Relaxed surfaces of MnMoC (P2/m)

Miller indices refer to the conventional cell with roughly a = 4.6 Å, b = 2.9 Å, c = 5.2 Å, beta = 90.5°. A slab's termination, or an adsorbate's site, needn't be the most stable one. Unless it was free, the lattice is the bulk crystal's, which may come from another functional.

A (101) slab (16 C, 16 Mn and 16 Mo atoms), relaxed in r2SCAN:
48
Lattice="5.9673 0 0 2.9836 6.925 0 0 0 27.4394" pbc="T T F"
Mn 2.984 2.999 7.32
Mn 5.967 2.999 7.32
Mo 1.492 0.865 8.411
Mo 4.475 0.865 8.411
C 1.492 2.959 8.645
C 4.475 2.959 8.645
C 2.984 6.369 8.563
C 5.967 6.369 8.563
Mo 4.475 4.979 9.064
Mo 7.459 4.979 9.064
Mn 2.984 2.683 10.032
Mn 5.967 2.683 10.032
Mn 2.984 0.02 10.657
Mn 5.967 0.02 10.657
Mo 4.475 4.617 11.615
Mo 7.459 4.617 11.615
C 2.984 3.198 12.036
C 5.967 3.198 12.036
C 4.475 6.653 12.03
C 7.459 6.653 12.03
Mo 1.492 1.77 12.435
Mo 4.475 1.77 12.435
Mn 2.984 6.408 13.395
Mn 5.967 6.408 13.395
Mn 2.984 3.713 14.044
Mn 5.967 3.713 14.044
Mo 1.492 1.426 15.004
Mo 4.475 1.426 15.004
C 4.475 3.468 15.409
C 7.459 3.468 15.409
C 2.984 6.923 15.404
C 5.967 6.923 15.404
Mo 4.475 5.504 15.824
Mo 7.459 5.504 15.824
Mn 2.984 3.176 16.783
Mn 5.967 3.176 16.783
Mn 2.984 0.513 17.408
Mn 5.967 0.513 17.408
Mo 4.475 5.142 18.376
Mo 7.459 5.142 18.376
C 1.492 0.237 18.795
C 4.475 0.237 18.795
C 2.984 3.752 18.877
C 5.967 3.752 18.877
Mo 1.492 2.33 19.028
Mo 4.475 2.33 19.028
Mn 2.984 0.197 20.12
Mn 5.967 0.197 20.12

A (110) slab (20 C, 20 Mn and 20 Mo atoms), relaxed in r2SCAN:
60
Lattice="7.4009 0 0 -0.7038 7.5075 0 0 0 25.858" pbc="T T F"
Mn 1.871 0.592 7.468
Mn 5.219 4.346 7.468
Mo 6.6 1.847 7.582
Mo 2.548 5.601 7.582
C 3.801 0.037 7.719
C -0.251 3.791 7.719
C 3.337 3.674 7.817
C 6.685 7.427 7.817
Mo 4.22 1.94 8.487
Mn 1.514 3.095 8.526
Mo 0.168 5.693 8.487
Mn 4.862 6.848 8.526
Mo 0.336 0.774 9.837
Mn 6.444 3.31 9.783
Mo 3.685 4.528 9.837
Mn 2.391 7.064 9.783
C 0.865 2.695 10.422
C 4.551 2.672 10.413
C 0.498 6.426 10.413
C 4.214 6.449 10.422
Mo 5.425 0.862 11.006
Mn 2.688 2.014 11.033
Mo 1.372 4.615 11.006
Mn 6.036 5.767 11.033
Mn 0.223 2.261 12.308
Mo 4.892 3.437 12.334
Mn 3.571 6.015 12.308
Mo 0.84 7.191 12.334
C 2.054 1.608 12.929
C 5.754 1.608 12.929
C 1.702 5.361 12.929
C 5.402 5.361 12.929
Mn 3.885 0.955 13.55
Mo 2.564 3.532 13.524
Mn -0.168 4.708 13.55
Mo 5.912 7.286 13.524
Mn 1.42 1.202 14.825
Mn 4.768 4.955 14.825
Mo 6.084 2.354 14.852
Mo 2.031 6.108 14.852
C 3.242 0.52 15.436
C 6.958 0.543 15.445
C 2.905 4.297 15.445
C 6.591 4.274 15.436
Mo 3.771 2.441 16.021
Mo -0.281 6.195 16.021
Mn 1.012 3.659 16.075
Mn 4.361 7.413 16.075
Mn 2.594 0.121 17.331
Mn 5.943 3.875 17.331
Mo -0.112 1.276 17.371
Mo 3.236 5.03 17.371
C 4.12 3.296 18.041
C 0.067 7.049 18.041
C 0.306 3.178 18.139
C 3.655 6.932 18.139
Mo 4.908 1.369 18.276
Mo 0.856 5.122 18.276
Mn 2.237 2.624 18.39
Mn 5.585 6.377 18.39

A (10-1) slab (12 C, 12 Mn and 12 Mo atoms), relaxed in r2SCAN:
36
Lattice="5.9673 0 0 2.9836 6.7728 0 0 0 24.3856" pbc="T T F"
Mo 1.492 1.859 7.685
Mo 4.475 1.859 7.685
Mn 2.984 5.235 8.489
Mn 5.967 5.235 8.489
C 2.984 2.979 8.609
C 5.967 2.979 8.609
C 4.475 6.754 8.602
C 7.459 6.754 8.602
Mn 2.984 0.995 9.498
Mn 5.967 0.995 9.498
Mo 1.492 3.33 10.142
Mo 4.475 3.33 10.142
Mo 4.475 5.943 10.745
Mo 7.459 5.943 10.745
Mn 2.984 1.501 11.947
Mn 5.967 1.501 11.947
C 1.492 2.841 12.193
C 4.475 2.841 12.193
C 2.984 6.228 12.193
C 5.967 6.228 12.193
Mn 2.984 4.181 12.439
Mn 5.967 4.181 12.439
Mo 4.475 6.512 13.64
Mo 7.459 6.512 13.64
Mo 1.492 2.353 14.243
Mo 4.475 2.353 14.243
Mn 2.984 4.687 14.887
Mn 5.967 4.687 14.887
C 2.984 2.703 15.776
C 5.967 2.703 15.776
C 4.475 5.701 15.783
C 7.459 5.701 15.783
Mn 2.984 0.447 15.897
Mn 5.967 0.447 15.897
Mo 4.476 3.823 16.7
Mo 7.459 3.823 16.7

A (111) slab (20 C, 20 Mn and 20 Mo atoms), relaxed in r2SCAN:
60
Lattice="5.8485 0 0 -2.866 10.6693 0 0 0 25.7581" pbc="T T F"
C 4.307 1.123 7.508
C 1.412 3.239 8.186
C 0.067 8.55 8.187
Mn 0.087 4.746 8.279
Mo 1.558 10.014 8.256
Mn -1.257 10.089 8.324
Mo 2.852 4.679 8.354
Mn 2.835 1.827 8.584
Mn 1.467 7.074 8.647
Mo -0.105 1.895 8.667
Mo -1.446 7.313 8.763
C 0.021 0.008 9.541
C -1.434 5.372 9.515
Mo 4.466 3.423 10.355
Mn 1.574 3.523 10.385
Mo 3.091 8.747 10.38
Mn 0.131 8.828 10.406
C 2.942 2.048 10.632
C 1.538 7.396 10.67
Mn 4.329 0.553 10.831
Mo 1.423 0.67 10.929
Mn 2.918 5.904 10.858
Mo -0.005 6.004 10.907
C 0.089 4.07 11.751
C -1.339 9.413 11.768
Mo 0.171 2.166 12.618
Mo -1.266 7.489 12.621
Mn 3.101 2.256 12.67
Mn 1.683 7.596 12.674
C 4.492 0.78 12.871
C 3.057 6.109 12.887
Mn 4.448 4.632 13.088
Mo 1.529 4.722 13.14
Mn 3 9.962 13.084
Mo 0.1 10.069 13.137
C 1.612 2.819 14.006
C 0.174 8.145 13.991
Mo 0.278 6.219 14.829
Mo 1.706 0.885 14.851
Mn 4.632 0.985 14.9
Mn 3.22 6.335 14.926
C -1.241 4.841 15.126
C -2.703 10.162 15.088
Mn 0.126 3.365 15.373
Mo 3.083 3.466 15.403
Mn -1.297 8.73 15.353
Mo 1.592 8.811 15.379
C 3.134 1.517 16.243
C 1.68 6.881 16.217
Mo 0.281 10.245 16.995
Mo 1.806 4.994 17.091
Mn -2.632 10.484 17.112
Mn -1.134 5.062 17.173
Mo 4.696 2.21 17.404
Mn 0.092 7.469 17.434
Mn 1.614 2.142 17.479
Mo 3.125 7.544 17.502
C 0.288 3.65 17.572
C -1.232 9.008 17.571
C 3.243 5.765 18.25
